Relaxed structures: Fm-3m RbI(100) on R-3m RbTmO2(10-14)

6 cells of RbI(100) on 6 of RbTmO2(10-14), with [011] along [1-210]; the film is strained by −1.3% and −2.5% in the plane and +0.4% along its normal. The learned potential PET-MAD placed the film on the substrate, for up to three pairs of terminations. DFT then relaxed up to 6 Å on each side of the interface, with the rest of the substrate held and the rest of the film rigid, and the same atoms of each slab alone.

The interface (30 I, 96 O, 78 Rb and 48 Tm atoms), relaxed in r2SCAN+rVV10:
252
Lattice="10.2098 0 0 0 15.1234 0 0 0 50.4" pbc="T T F"
Rb 1.709 4.292 6.854
Rb 5.112 4.292 6.854
Rb 8.515 4.292 6.854
Rb 1.709 11.854 6.854
Rb 5.112 11.854 6.854
Rb 8.515 11.854 6.854
O 3.4 6.624 7.169
O 6.804 6.624 7.169
O 10.207 6.624 7.169
O 3.4 14.185 7.169
O 6.804 14.185 7.169
O 10.207 14.185 7.169
Tm 1.7 0.461 7.444
Tm 5.104 0.461 7.444
Tm 8.507 0.461 7.444
Tm 1.7 8.023 7.444
Tm 5.104 8.023 7.444
Tm 8.507 8.023 7.444
O 3.402 2.032 7.552
O 6.805 2.032 7.552
O 10.208 2.032 7.552
O 3.402 9.594 7.552
O 6.805 9.594 7.552
O 10.208 9.594 7.552
O 1.701 0.632 9.629
O 5.104 0.632 9.629
O 8.508 0.632 9.629
O 1.701 8.194 9.629
O 5.104 8.194 9.629
O 8.508 8.194 9.629
Tm -0.001 2.183 9.836
Tm 3.403 2.183 9.836
Tm 6.806 2.183 9.836
Rb 0.003 5.848 9.837
Rb 3.406 5.848 9.837
Rb 6.809 5.848 9.837
Tm -0.001 9.745 9.836
Tm 3.403 9.745 9.836
Tm 6.806 9.745 9.836
Rb 0.003 13.409 9.837
Rb 3.406 13.409 9.837
Rb 6.809 13.409 9.837
O 1.701 3.636 10.125
O 5.104 3.636 10.125
O 8.507 3.636 10.125
O 1.701 11.197 10.125
O 5.104 11.197 10.125
O 8.507 11.197 10.125
O 0 2.214 12.19
O 3.403 2.214 12.19
O 6.807 2.214 12.19
O 0 9.775 12.19
O 3.403 9.775 12.19
O 6.807 9.775 12.19
Tm 1.702 3.684 12.446
Tm 5.105 3.684 12.446
Tm 8.508 3.684 12.446
Rb 1.702 7.465 12.446
Rb 5.105 7.465 12.446
Rb 8.508 7.465 12.446
Tm 1.702 11.246 12.446
Tm 5.105 11.246 12.446
Tm 8.508 11.246 12.446
Rb 1.702 15.027 12.446
Rb 5.105 15.027 12.446
Rb 8.508 15.027 12.446
O 0 5.154 12.702
O 3.403 5.154 12.702
O 6.806 5.154 12.702
O 0 12.716 12.702
O 3.403 12.716 12.702
O 6.806 12.716 12.702
O 1.702 3.745 14.708
O 5.105 3.745 14.708
O 8.508 3.745 14.708
O 1.702 11.307 14.708
O 5.105 11.307 14.708
O 8.508 11.307 14.708
Rb 0 1.435 14.964
Rb 3.403 1.435 14.964
Rb 6.806 1.435 14.964
Tm 0 5.216 14.964
Tm 3.403 5.216 14.964
Tm 6.806 5.216 14.964
Rb 0 8.997 14.964
Rb 3.403 8.997 14.964
Rb 6.806 8.997 14.964
Tm 0 12.777 14.964
Tm 3.403 12.777 14.964
Tm 6.806 12.777 14.964
O 1.702 6.686 15.22
O 5.105 6.686 15.22
O 8.508 6.686 15.22
O 1.702 14.248 15.22
O 5.105 14.248 15.22
O 8.508 14.248 15.22
O 0 5.277 17.227
O 3.403 5.277 17.227
O 6.807 5.277 17.227
O 0 12.839 17.227
O 3.403 12.839 17.227
O 6.807 12.839 17.227
Rb 1.702 2.967 17.482
Rb 5.105 2.967 17.482
Rb 8.508 2.967 17.482
Tm 1.702 6.747 17.482
Tm 5.105 6.747 17.482
Tm 8.508 6.747 17.482
Rb 1.702 10.528 17.482
Rb 5.105 10.528 17.482
Rb 8.508 10.528 17.482
Tm 1.702 14.309 17.482
Tm 5.105 14.309 17.482
Tm 8.508 14.309 17.482
O 0 0.656 17.738
O 3.403 0.656 17.738
O 6.806 0.656 17.738
O 0 8.218 17.738
O 3.403 8.218 17.738
O 6.806 8.218 17.738
O 1.702 6.809 19.745
O 5.105 6.809 19.745
O 8.508 6.809 19.745
O 1.702 14.371 19.745
O 5.105 14.371 19.745
O 8.508 14.371 19.745
Tm 0 0.717 20
Tm 3.403 0.717 20
Tm 6.806 0.717 20
Rb 0 4.498 20
Rb 3.403 4.498 20
Rb 6.806 4.498 20
Tm 0 8.279 20
Tm 3.403 8.279 20
Tm 6.806 8.279 20
Rb 0 12.06 20
Rb 3.403 12.06 20
Rb 6.806 12.06 20
O 1.702 2.188 20.256
O 5.105 2.188 20.256
O 8.508 2.188 20.256
O 1.702 9.749 20.256
O 5.105 9.749 20.256
O 8.508 9.749 20.256
O 0 0.789 22.262
O 3.404 0.789 22.262
O 6.806 0.79 22.258
O 3.405 8.34 22.278
O 6.807 8.337 22.279
O 10.209 8.34 22.278
Tm 1.704 2.207 22.503
Tm 5.113 2.208 22.54
Tm 8.499 2.208 22.535
Rb 1.702 6.086 22.546
Tm 1.702 9.77 22.507
Tm 5.108 9.773 22.525
Tm 8.505 9.773 22.523
Rb 1.704 13.673 22.463
Rb 5.114 13.686 22.546
Rb 8.497 13.684 22.534
Rb 5.105 6.078 22.612
Rb 8.509 6.081 22.608
O 3.414 11.278 22.71
O 10.201 11.279 22.703
O 3.416 3.73 22.764
O 6.806 3.729 22.837
O 10.199 3.731 22.752
O 6.805 11.277 22.761
O 1.699 2.315 24.715
O 1.7 9.947 24.748
O 5.088 2.297 24.769
O 8.528 2.298 24.761
O 5.091 9.928 24.789
O 8.525 9.931 24.783
Tm 0.013 11.476 24.806
Tm 3.388 11.472 24.816
Tm 0.022 3.806 24.873
Tm 3.379 3.803 24.891
Tm 6.809 11.45 24.883
Tm 6.81 3.774 24.994
O 1.701 12.832 25.009
O 8.518 12.803 25.138
O 1.698 5.19 25.175
O 5.096 12.797 25.159
Rb 6.811 7.646 25.314
Rb 0.03 0.073 25.351
Rb 3.367 0.07 25.384
O 5.085 5.136 25.385
O 8.533 5.14 25.374
Rb 0.028 7.704 25.372
Rb 3.378 7.69 25.356
Rb 6.811 0.042 25.534
Rb 4.417 5.349 28.204
Rb 9.387 5.338 28.176
I 6.898 2.729 28.468
I 1.811 2.751 28.455
Rb 4.383 10.503 28.65
I 1.789 7.949 28.696
Rb 9.433 10.509 28.684
I 6.916 7.96 28.834
I 1.803 13.007 28.765
I 6.908 13.012 28.834
Rb 4.349 0.326 29.036
Rb 9.466 0.334 29.038
Rb 1.808 2.898 32.297
Rb 6.911 2.89 32.319
I 4.366 5.36 32.266
I 9.459 5.357 32.258
Rb 1.806 7.862 32.342
Rb 6.913 7.868 32.415
I 4.357 10.403 32.368
I 9.468 10.406 32.381
Rb 1.81 12.909 32.418
Rb 6.911 12.907 32.448
I 4.359 0.347 32.52
I 9.466 0.346 32.519
Rb 4.361 0.326 36.054
Rb 9.466 0.326 36.054
I 1.808 2.847 36.054
I 6.913 2.847 36.054
Rb 4.361 5.367 36.054
Rb 9.466 5.367 36.054
I 1.808 7.888 36.054
I 6.913 7.888 36.054
Rb 4.361 10.408 36.054
Rb 9.466 10.408 36.054
I 1.808 12.929 36.054
I 6.913 12.929 36.054
I 4.357 0.329 39.722
I 9.462 0.329 39.722
Rb 1.819 2.857 39.73
Rb 6.924 2.857 39.73
I 4.357 5.37 39.722
I 9.462 5.37 39.722
Rb 1.819 7.898 39.73
Rb 6.924 7.898 39.73
I 4.357 10.411 39.722
I 9.462 10.411 39.722
Rb 1.819 12.939 39.73
Rb 6.924 12.939 39.73
Rb 4.362 0.331 43.382
Rb 9.467 0.331 43.382
I 1.808 2.85 43.4
I 6.913 2.85 43.4
Rb 4.362 5.372 43.382
Rb 9.467 5.372 43.382
I 1.808 7.891 43.4
I 6.913 7.891 43.4
Rb 4.362 10.413 43.382
Rb 9.467 10.413 43.382
I 1.808 12.933 43.4
I 6.913 12.933 43.4

The strained slab of Fm-3m RbI(100) alone (30 I and 30 Rb atoms), relaxed in r2SCAN+rVV10:
60
Lattice="10.2098 0 0 0 15.1234 0 0 0 28" pbc="T T F"
I 1.807 7.908 6.646
I 1.8 12.953 6.643
Rb 4.361 0.345 6.732
Rb 9.463 0.344 6.707
I 1.804 2.862 6.669
I 6.909 2.867 6.651
Rb 4.359 5.385 6.712
Rb 9.466 5.385 6.697
I 6.904 7.907 6.659
Rb 4.355 10.429 6.676
Rb 9.462 10.42 6.716
I 6.908 12.947 6.66
Rb 1.81 2.834 10.343
Rb 6.915 2.837 10.332
Rb 1.814 7.882 10.333
Rb 6.915 7.882 10.341
I 4.357 10.402 10.338
Rb 1.812 12.919 10.323
Rb 6.914 12.917 10.337
I 4.364 0.315 10.362
I 9.464 0.317 10.351
I 4.362 5.36 10.354
I 9.468 5.363 10.351
I 9.468 10.401 10.356
Rb 4.373 0.3 14.011
Rb 9.478 0.3 14.011
I 1.82 2.821 14.011
I 6.925 2.821 14.011
Rb 4.373 5.341 14.011
Rb 9.478 5.341 14.011
I 1.82 7.862 14.011
I 6.925 7.862 14.011
Rb 4.373 10.382 14.011
Rb 9.478 10.382 14.011
I 1.82 12.903 14.011
I 6.925 12.903 14.011
I 4.369 0.303 17.679
I 9.474 0.303 17.679
Rb 1.831 2.83 17.686
Rb 6.936 2.83 17.686
I 4.369 5.344 17.679
I 9.474 5.344 17.679
Rb 1.831 7.872 17.686
Rb 6.936 7.872 17.686
I 4.369 10.385 17.679
I 9.474 10.385 17.679
Rb 1.831 12.913 17.686
Rb 6.936 12.913 17.686
Rb 4.374 0.304 21.338
Rb 9.479 0.304 21.338
Rb 4.374 5.345 21.338
Rb 9.479 5.345 21.338
Rb 4.374 10.387 21.338
Rb 9.479 10.387 21.338
I 1.82 2.824 21.357
I 6.925 2.824 21.357
I 1.82 7.865 21.357
I 6.925 7.865 21.357
I 1.82 12.906 21.357
I 6.925 12.906 21.357
